Relaxed surfaces of Ca7Sb2Mg2Te6 (R-3m)

Miller indices refer to the conventional cell with roughly a = 9.2 Å, c = 22.5 Å. A slab's termination, or an adsorbate's site, needn't be the most stable one. Unless it was free, the lattice is the bulk crystal's, which may come from another functional.

A (01-12) slab (14 Ca, 4 Mg, 4 Sb and 12 Te atoms), relaxed in r2SCAN+rVV10 with the first 16 atoms held:
34
Lattice="8.985 0 0 0 9.2416 0 0 0 25.9149" pbc="T T F"
Ca 4.232 0 10.832
Ca 8.725 0 10.832
Te 6.469 2.255 10.785
Ca 8.725 4.621 10.832
Te 6.469 6.987 10.785
Te 1.996 2.255 10.879
Te 1.996 6.987 10.879
Mg 5.768 4.621 11.965
Sb 8.456 4.621 13.949
Te 8.662 0 14.022
Ca 1.856 2.31 14.052
Ca 6.348 2.31 14.052
Te 4.035 4.621 14.082
Ca 1.856 6.931 14.052
Ca 6.348 6.931 14.052
Sb 4.241 0 14.154
Te 4.358 4.621 7.411
Ca 2.107 2.045 7.5
Ca 2.107 7.196 7.5
Sb 4.422 0 7.627
Te 8.733 0 7.678
Ca 6.585 2.336 7.657
Sb 0.082 4.621 7.727
Ca 6.585 6.906 7.657
Mg 2.514 4.621 9.39
Mg 6.491 0 15.975
Mg 0.465 0 16.785
Ca 8.47 4.621 16.963
Ca 4.117 4.621 17.099
Ca 3.814 0 17.316
Te 1.773 2.365 17.376
Te 1.773 6.876 17.376
Te 6.297 2.289 17.455
Te 6.297 6.953 17.455

A (12-32) slab (28 Ca, 8 Mg, 8 Sb and 24 Te atoms), relaxed in r2SCAN+rVV10 with the first 25 atoms held:
68
Lattice="12.8894 0 0 -5.9006 14.2373 0 0 0 25.7874" pbc="T T F"
Te 0.225 4.149 10.888
Ca 3.494 4.119 10.937
Ca 9.939 4.119 10.937
Ca 0.544 11.238 10.937
Te 3.734 11.176 10.915
Te 6.764 4.09 10.985
Te -2.645 11.3 10.958
Mg 5.918 12.732 11.449
Sb 9.945 1.111 12.347
Te 0.5 8.372 12.337
Ca 0.181 1.246 12.393
Ca 6.626 1.246 12.393
Sb 3.307 1.381 12.44
Ca -2.769 8.365 12.393
Ca 3.676 8.365 12.393
Te 6.851 8.358 12.45
Mg 1.433 3.998 13.338
Te 9.997 5.43 13.829
Te 0.588 12.64 13.802
Ca 6.807 5.492 13.85
Te 3.618 5.555 13.872
Ca -2.588 12.611 13.85
Ca 3.857 12.611 13.85
Te 7.126 12.582 13.899
Mg -0.708 6.987 14.363
Mg 3.394 5.012 7.596
Te 2.968 2.44 7.652
Te 9.792 2.632 7.924
Te 6.957 9.651 7.876
Te 0.618 9.843 8.061
Ca -2.481 9.599 8.201
Ca 3.769 9.645 8.257
Ca -0.076 2.42 8.391
Mg 7.326 2.349 8.971
Te 7.118 13.815 9.31
Sb 3.625 6.863 9.409
Te 0.548 14.072 9.392
Ca 6.907 6.904 9.533
Sb -2.891 6.996 9.545
Ca 3.747 14.192 9.549
Ca 0.266 7.124 9.596
Ca 3.28 0.03 9.753
Mg 7.911 9.874 10.392
Sb -2.565 9.57 15.233
Sb 3.788 9.739 15.219
Te 6.748 2.449 15.338
Te 0.285 2.606 15.33
Ca 3.643 2.652 15.398
Ca 9.967 2.69 15.436
Ca 7.004 9.732 15.446
Ca 0.659 9.998 15.52
Mg 1.149 13.851 16.308
Te 6.744 6.86 16.628
Ca 3.609 6.952 16.626
Ca 7.002 13.915 16.669
Te 3.936 14.094 16.659
Ca 9.875 6.733 16.813
Te 0.431 7.108 16.835
Te -2.701 14.048 16.761
Ca -2.576 11.185 17.805
Ca 3.902 11.325 17.798
Ca 6.976 4.155 17.988
Ca 0.18 4.314 17.961
Te 0.63 11.794 18.134
Te 7.127 11.28 18.21
Sb 10.042 4.054 18.258
Sb 3.576 4.222 18.342
Mg 3.576 1.658 18.657

A (01-15) slab (21 Ca, 6 Mg, 6 Sb and 18 Te atoms), relaxed in r2SCAN+rVV10 with the first 21 atoms held:
51
Lattice="9.2416 0 0 4.6208 15.1721 0 0 0 26.3559" pbc="T T F"
Sb 9.242 2.501 11.219
Te 6.876 10.18 11.323
Te 11.607 10.18 11.323
Te 4.621 2.657 11.372
Mg 9.242 9.045 12.095
Ca 2.31 4.617 12.324
Ca 6.931 4.617 12.324
Ca 4.621 12.203 12.324
Ca 9.242 12.203 12.324
Mg 4.621 0.19 12.553
Te 9.242 6.578 13.276
Te 6.876 14.226 13.324
Te 11.607 14.226 13.324
Sb 4.621 6.733 13.429
Ca 9.242 1.099 14.231
Ca 6.931 8.685 14.231
Ca 11.552 8.685 14.231
Sb 9.242 10.637 15.032
Te 2.255 3.144 15.137
Te 6.987 3.144 15.137
Te 4.621 10.793 15.185
Te 2.286 2.055 7.328
Te 6.955 2.055 7.328
Te 9.242 9.938 7.329
Mg 9.242 0.675 7.532
Ca 4.621 3.81 8.444
Ca 9.242 3.918 8.594
Mg 9.242 7.584 8.622
Ca 7.322 11.867 8.725
Ca 11.161 11.867 8.725
Te 4.621 13.468 9.113
Te 2.311 6.105 9.291
Te 6.93 6.105 9.291
Sb 9.242 13.925 9.79
Ca 2.238 0.708 10.204
Ca 7.003 0.708 10.204
Ca 4.621 7.841 10.606
Ca 9.242 5.18 16.024
Mg 4.621 1.965 16.14
Ca 6.877 12.88 16.055
Ca 11.606 12.88 16.055
Ca 4.621 5.078 16.297
Mg 4.621 8.336 16.433
Te 2.28 7.2 17.249
Te 6.961 7.2 17.249
Te 9.242 14.484 17.186
Sb 4.621 14.703 17.231
Ca 9.242 9.085 17.545
Ca 2.322 1.281 18.151
Ca 6.92 1.281 18.151
Sb 4.621 3.194 18.719
